Relaxed surfaces of CdZn3S4 (I-42m)

Miller indices refer to the conventional cell with roughly a = 5.5 Å, c = 11.1 Å. A slab's termination, or an adsorbate's site, needn't be the most stable one. Unless it was free, the lattice is the bulk crystal's, which may come from another functional.

A (110) slab (3 Cd, 12 S and 9 Zn atoms), relaxed in r2SCAN with the first 8 atoms held:
24
Lattice="6.7353 0 0 -2.2165 6.3602 0 0 0 24.2501" pbc="T T F"
Cd 0 0 11.091
S 0.021 2.522 11.091
Zn 2.259 3.18 11.091
S 2.144 5.511 11.091
S 3.437 2.344 12.924
Zn 3.368 0 13.042
Zn -1.108 3.18 13.042
S -1.039 5.524 13.159
S -0.195 2.379 7.096
S 2.208 5.761 7.096
Zn 6.439 0.211 7.645
Cd 1.987 3.374 7.564
S -1.031 5.518 9.006
Zn -1.091 3.158 9.084
Zn 1.178 6.351 9.084
S 3.454 2.332 9.272
S -0.075 2.314 14.959
S 2.309 5.669 14.959
Cd 2.307 3.147 15.087
Zn -2.179 6.334 15.078
Zn 3.102 0.213 16.506
Zn 5.338 3.361 16.506
S -1.097 5.565 16.981
S 3.438 2.343 17.196

A (102) slab (6 Cd, 24 S and 18 Zn atoms), relaxed in r2SCAN:
48
Lattice="5.5169 0 0 0 15.5669 0 0 0 24.3279" pbc="T T F"
S 1.59 7.783 7.046
S 1.255 4.015 7.161
S 1.325 15.381 7.201
S 1.364 11.615 7.268
Cd 2.462 1.938 7.677
Zn 2.467 5.825 7.747
Zn 2.476 9.724 7.761
Zn 2.454 13.522 7.793
Cd 0.089 7.762 9.066
Zn 0.081 15.516 9.143
Zn 0.087 3.854 9.156
Zn 0.06 11.636 9.18
S 4.27 13.583 9.177
S 4.309 1.897 9.348
S 4.153 5.704 9.284
S 4.132 9.797 9.313
S 1.551 3.85 11.036
S 1.356 0.065 11.151
Zn 2.849 1.887 11.218
Zn 2.828 5.807 11.228
S 1.498 7.728 11.229
S 1.358 11.52 11.175
Zn 2.814 9.672 11.27
Cd 2.827 13.578 11.274
Cd 0.068 3.832 13.054
Zn 0.055 7.739 13.058
S 4.257 9.683 13.099
Zn 0.07 11.603 13.1
Zn 0.09 15.523 13.11
S 4.115 1.779 13.177
S 4.117 5.891 13.153
S 4.309 13.561 13.291
S 1.374 7.614 15.015
S 1.395 11.707 15.044
S 1.55 15.514 14.98
Zn 2.819 5.775 15.148
Zn 2.84 1.895 15.184
S 1.511 3.827 15.151
Zn 2.845 13.557 15.172
Cd 2.848 9.649 15.262
Zn 5.212 3.889 16.535
Zn 5.235 7.686 16.567
Zn 5.226 11.586 16.581
Cd 5.22 15.472 16.651
S 4.083 2.029 17.127
S 4.122 5.796 17.06
S 4.013 13.396 17.167
S 4.348 9.627 17.281

A (001) slab (3 Cd, 12 S and 9 Zn atoms), relaxed in r2SCAN:
24
Lattice="5.5169 0 0 0 5.5169 0 0 0 30.8518" pbc="T T F"
Zn 0 2.758 8.254
S 3.934 1.35 8.437
S 1.583 4.167 8.437
Cd 0 0 9.926
Zn 2.758 2.758 9.92
S 1.456 1.469 11.38
S 4.06 4.048 11.38
Zn 2.758 0 12.673
Zn 0 2.758 12.689
S 4.218 1.294 13.982
S 1.299 4.223 13.982
Zn 0 0 15.426
Cd 2.758 2.758 15.426
S 1.299 1.294 16.869
S 4.218 4.223 16.869
Zn 2.758 0 18.179
Zn 0 2.758 18.162
S 4.06 1.469 19.472
S 1.456 4.048 19.472
Cd 0 0 20.926
Zn 2.758 2.758 20.931
S 1.583 1.35 22.415
S 3.934 4.167 22.415
Zn 0 2.758 22.598
